Relaxed surfaces of V2P3O10 (P21/m)

Miller indices refer to the conventional cell with roughly a = 4.8 Å, b = 8.5 Å, c = 9.0 Å, beta = 98.4°. A slab's termination, or an adsorbate's site, needn't be the most stable one. Unless it was free, the lattice is the bulk crystal's, which may come from another functional.

A (011) slab with P8O12 beyond the crystal's formula (92 O, 32 P and 16 V atoms), relaxed in r2SCAN+rVV10:
140
Lattice="9.4586 0 0 1.2893 12.083 0 0 0 29.0922" pbc="T T F"
P 4.102 9.25 7.386
P 8.83 9.25 7.386
O 2.578 8.634 7.778
O 7.308 8.632 7.779
O 4.986 7.945 8.256
O 9.715 7.945 8.256
O 4.302 10.444 8.313
O 9.03 10.443 8.314
P 2.294 3.816 8.542
P 7.023 3.816 8.542
O 1.495 2.412 8.703
O 6.224 2.412 8.703
P 1.598 8.309 8.941
P 6.327 8.309 8.941
O 0.477 0.165 9.096
O 5.206 0.166 9.096
O 3.611 3.651 9.264
O 8.341 3.653 9.263
O 2.249 6.988 9.536
O 6.979 6.987 9.537
P 1.27 1.235 9.766
P 6 1.235 9.766
O 1.434 9.343 9.983
O 6.164 9.343 9.984
V 5.069 11.05 10.019
V 9.798 11.05 10.02
O 1.359 4.751 10.097
O 6.088 4.751 10.097
O 2.661 0.765 10.25
O 7.39 0.766 10.25
P 2.017 6.005 10.77
P 6.746 6.005 10.771
O 0.52 1.942 10.929
O 5.25 1.942 10.929
V 4.468 3.807 11.045
V 9.197 3.807 11.045
O 3.663 10.205 11.188
O 8.392 10.205 11.188
O 3.416 5.601 11.26
O 8.145 5.601 11.26
O 1.451 11.425 11.68
O 6.181 11.425 11.68
O 1.175 6.653 11.81
O 5.904 6.653 11.81
V 3.72 0.958 12.043
V 8.449 0.958 12.043
O 2.944 2.915 12.211
O 7.674 2.915 12.211
P 2.815 10.9 12.216
P 7.544 10.9 12.216
O 0.809 4.097 12.831
O 5.538 4.097 12.831
O 3.53 11.991 12.97
O 8.259 11.991 12.97
V 4.456 5.877 13.06
V 9.185 5.877 13.06
O 2.281 9.789 13.24
O 7.01 9.789 13.24
P 2.159 3.578 13.341
P 6.888 3.578 13.341
O 3.631 7.657 13.307
O 8.36 7.657 13.307
O 4.507 1.267 13.823
O 9.236 1.267 13.823
O 2.972 4.671 14.04
O 7.702 4.671 14.04
P 2.921 8.678 14.129
P 7.65 8.678 14.129
O 1.896 2.497 14.44
O 6.625 2.497 14.44
O 1.544 8.029 14.652
O 6.273 8.029 14.653
P 0.519 1.848 14.964
P 5.249 1.848 14.964
O 5.197 5.855 15.052
O 9.926 5.855 15.052
O 3.662 9.259 15.269
O 8.392 9.259 15.269
O 4.538 2.869 15.785
O 9.268 2.869 15.785
P 1.281 6.948 15.751
P 6.011 6.948 15.751
O 1.159 0.738 15.852
O 5.889 0.738 15.852
V 3.713 4.649 16.032
V 8.443 4.649 16.032
O 1.199 10.619 16.123
O 5.929 10.619 16.122
O 2.631 6.429 16.262
O 7.361 6.429 16.262
O 5.225 7.612 16.881
O 9.954 7.612 16.881
P 1.915 11.709 16.876
P 6.644 11.709 16.876
V 4.45 9.568 17.049
V 9.179 9.568 17.05
O 2.265 3.873 17.282
O 6.995 3.873 17.282
O 3.278 11.184 17.412
O 8.007 11.184 17.412
O 4.754 4.926 17.832
O 9.483 4.925 17.832
O 4.507 0.321 17.904
O 9.236 0.321 17.904
V 3.702 6.719 18.047
V 8.431 6.719 18.047
O 2.92 8.585 18.163
O 7.649 8.584 18.163
P 1.423 4.521 18.322
P 6.153 4.521 18.322
O 5.508 9.761 18.842
O 10.237 9.761 18.842
O 2.081 5.775 18.996
O 6.81 5.775 18.995
O 2.006 1.183 19.109
O 6.735 1.183 19.108
V 4.39 11.559 19.073
V 9.119 11.56 19.073
P 2.17 9.292 19.326
P 6.899 9.291 19.326
O 1.19 3.539 19.556
O 5.92 3.539 19.555
O 4.558 6.874 19.829
O 9.287 6.875 19.828
O 2.963 10.361 19.996
O 7.692 10.361 19.997
P 1.842 2.217 20.151
P 6.571 2.217 20.151
O 1.945 8.115 20.39
O 6.674 8.114 20.39
P 1.146 6.711 20.55
P 5.875 6.71 20.55
O 3.869 0.083 20.778
O 8.597 0.083 20.779
O 3.184 2.582 20.836
O 7.913 2.582 20.836
O 0.862 1.893 21.314
O 5.591 1.894 21.314
P 4.068 1.276 21.706
P 8.797 1.276 21.707

A (011) slab (80 O, 24 P and 16 V atoms), relaxed in r2SCAN+rVV10:
120
Lattice="9.4586 0 0 1.2893 12.083 0 0 0 27.6582" pbc="T T F"
O 3.247 11.478 7.657
O 7.988 11.471 7.654
O 2.724 2.332 8.567
O 7.456 2.328 8.568
O 5.684 11.211 8.651
O 10.411 11.197 8.673
O 1.169 4.242 8.826
O 5.902 4.24 8.822
P 2.438 11.019 8.834
P 7.167 11.022 8.826
V 3.148 0.486 9.013
V 7.88 0.483 9.015
O 2.566 9.447 9.13
O 7.28 9.451 9.133
P 2.187 3.385 9.522
P 6.919 3.383 9.52
V 4.615 5.614 9.484
V 9.34 5.619 9.483
O 3.624 7.337 9.619
O 8.351 7.344 9.614
O 3.108 11.732 10.039
O 7.831 11.736 10.034
O 3.257 4.262 10.23
O 7.988 4.261 10.23
P 3.007 8.507 10.308
P 7.732 8.511 10.306
O 4.254 1.214 10.462
O 8.985 1.213 10.463
O 1.581 2.628 10.772
O 6.309 2.629 10.771
O 1.573 8.003 10.88
O 6.302 8.001 10.881
O 5.315 5.782 11.398
O 10.044 5.784 11.397
O 3.734 9.208 11.392
O 8.461 9.212 11.389
P 0.373 1.891 11.47
P 5.101 1.891 11.468
P 1.339 6.946 12.044
P 6.069 6.945 12.044
O 1.183 0.855 12.325
O 5.911 0.855 12.324
V 3.701 4.647 12.287
V 8.431 4.647 12.287
O 4.403 2.83 12.384
O 9.133 2.83 12.384
O 2.726 6.504 12.525
O 7.456 6.504 12.524
O 1.3 10.652 12.454
O 6.028 10.652 12.455
O 5.259 7.609 13.15
O 9.988 7.611 13.149
O 2.122 3.917 13.236
O 6.852 3.916 13.236
P 2.048 11.706 13.232
P 6.776 11.707 13.232
V 4.495 9.531 13.252
V 9.224 9.532 13.25
O 3.454 11.186 13.646
O 8.184 11.188 13.645
O 4.715 4.991 14.013
O 9.445 4.992 14.012
O 0.028 0.179 14.422
O 4.758 0.18 14.422
P 1.392 4.472 14.426
P 6.122 4.472 14.426
V 3.675 6.647 14.408
V 8.403 6.648 14.406
O 2.91 8.568 14.51
O 7.639 8.57 14.508
O 5.442 9.675 15.134
O 10.172 9.675 15.133
O 2.14 5.526 15.204
O 6.87 5.527 15.203
O 2.476 1.266 15.274
O 7.206 1.266 15.275
O 0.968 3.24 15.333
O 5.698 3.24 15.335
V 4.468 11.532 15.371
V 9.198 11.531 15.371
P 2.1 9.233 15.615
P 6.83 9.234 15.614
P 1.777 2.205 16.189
P 6.508 2.205 16.19
O 4.438 6.967 16.269
O 9.165 6.97 16.266
O 2.855 10.395 16.262
O 7.583 10.397 16.261
O 1.867 8.176 16.778
O 6.597 8.177 16.777
O 0.569 1.468 16.886
O 5.3 1.466 16.887
O 2.624 2.883 17.195
O 7.355 2.882 17.197
P 5.166 7.668 17.352
P 9.891 7.672 17.35
O 4.911 11.918 17.428
O 9.641 11.916 17.428
O 5.068 4.443 17.624
O 9.791 4.446 17.619
O 4.547 8.835 18.044
O 9.275 8.842 18.039
P 4.691 0.713 18.138
P 9.422 0.711 18.137
V 3.558 10.56 18.175
V 8.284 10.565 18.175
O 0.874 6.732 18.528
O 5.619 6.728 18.526
V 3.729 3.613 18.643
V 8.461 3.609 18.645
P 1.002 5.16 18.824
P 5.731 5.157 18.832
O 2.271 11.937 18.833
O 6.997 11.939 18.837
O 2.488 4.981 18.985
O 7.215 4.967 19.008
O 4.153 1.768 19.09
O 8.885 1.764 19.091
O 4.911 4.708 20.004
O 9.652 4.701 20.001

A (011) slab with P4 beyond the crystal's formula (80 O, 28 P and 16 V atoms), relaxed in r2SCAN+rVV10:
124
Lattice="9.4586 0 0 1.2893 12.083 0 0 0 27.3931" pbc="T T F"
P 2.269 3.97 7.695
P 6.998 3.97 7.695
O 1.448 2.557 7.892
O 6.177 2.557 7.892
O 0.474 0.241 8.17
O 5.203 0.241 8.17
O 3.599 3.78 8.377
O 8.328 3.78 8.377
P 2.532 8.893 8.505
P 7.261 8.893 8.505
O 1.085 9.302 8.643
O 5.815 9.302 8.643
P 1.243 1.317 8.888
P 5.973 1.318 8.888
O 2.567 7.31 8.969
O 7.297 7.31 8.969
V 4.963 11.105 8.976
V 9.692 11.105 8.977
O 1.392 5.026 9.188
O 6.122 5.026 9.188
O 2.633 0.818 9.328
O 7.362 0.818 9.328
P 2.106 6.18 9.997
P 6.836 6.18 9.997
O 3.315 9.977 10.022
O 8.045 9.977 10.023
O 0.497 1.947 10.084
O 5.226 1.947 10.083
V 4.502 3.878 10.155
V 9.231 3.878 10.155
O 3.436 5.612 10.518
O 8.165 5.611 10.518
O 1.259 11.278 10.724
O 5.989 11.278 10.724
O 1.226 6.757 11.051
O 5.955 6.757 11.051
V 3.684 0.958 11.185
V 8.413 0.958 11.185
P 2.613 10.741 11.207
P 7.342 10.741 11.207
O 2.986 2.936 11.324
O 7.715 2.936 11.324
O 3.49 11.756 11.848
O 8.219 11.756 11.848
O 0.829 4.116 11.94
O 5.559 4.116 11.94
V 4.498 5.896 12.258
V 9.228 5.896 12.258
O 2.182 9.66 12.282
O 6.911 9.66 12.282
P 2.173 3.588 12.438
P 6.903 3.588 12.438
O 3.655 7.666 12.571
O 8.384 7.666 12.571
O 4.553 1.064 13.019
O 9.283 1.064 13.019
O 2.964 4.667 13.173
O 7.693 4.667 13.173
P 2.902 8.705 13.318
P 7.631 8.705 13.318
O 1.892 2.448 13.483
O 6.621 2.448 13.483
O 1.548 8.079 13.91
O 6.278 8.079 13.91
P 0.538 1.821 14.075
P 5.267 1.821 14.075
O 5.205 5.86 14.22
O 9.935 5.86 14.22
O 3.616 9.462 14.374
O 8.345 9.462 14.374
O 4.514 2.86 14.822
O 9.244 2.86 14.822
P 1.267 6.939 14.955
P 5.996 6.939 14.955
O 1.258 0.867 15.111
O 5.987 0.867 15.111
V 3.671 4.631 15.135
V 8.4 4.631 15.135
O 2.611 6.411 15.453
O 7.34 6.411 15.454
O 1.239 10.854 15.545
O 5.969 10.853 15.545
O 5.183 7.59 16.069
O 9.913 7.59 16.069
V 4.485 9.568 16.208
V 9.215 9.568 16.208
P 2.117 11.869 16.186
P 6.846 11.869 16.186
O 2.214 3.769 16.342
O 6.943 3.769 16.342
O 3.47 11.332 16.669
O 8.199 11.332 16.669
O 4.734 4.915 16.875
O 9.463 4.915 16.876
V 3.668 6.648 17.238
V 8.397 6.648 17.238
O 2.943 8.58 17.31
O 7.672 8.58 17.31
O 0.125 0.55 17.371
O 4.854 0.549 17.371
P 1.334 4.347 17.396
P 6.063 4.347 17.396
O 5.536 9.708 18.065
O 10.266 9.709 18.065
O 2.047 5.5 18.205
O 6.777 5.5 18.205
O 0.873 3.216 18.424
O 5.602 3.216 18.424
V 4.496 11.504 18.417
V 9.225 11.504 18.417
P 2.197 9.209 18.505
P 6.926 9.209 18.505
O 2.355 1.224 18.75
O 7.084 1.225 18.75
P 0.908 1.633 18.888
P 5.637 1.633 18.888
O 4.571 6.746 19.016
O 9.3 6.746 19.016
O 2.966 10.285 19.223
O 7.695 10.285 19.223
O 1.992 7.969 19.501
O 6.721 7.969 19.501
P 1.171 6.557 19.698
P 5.901 6.557 19.698
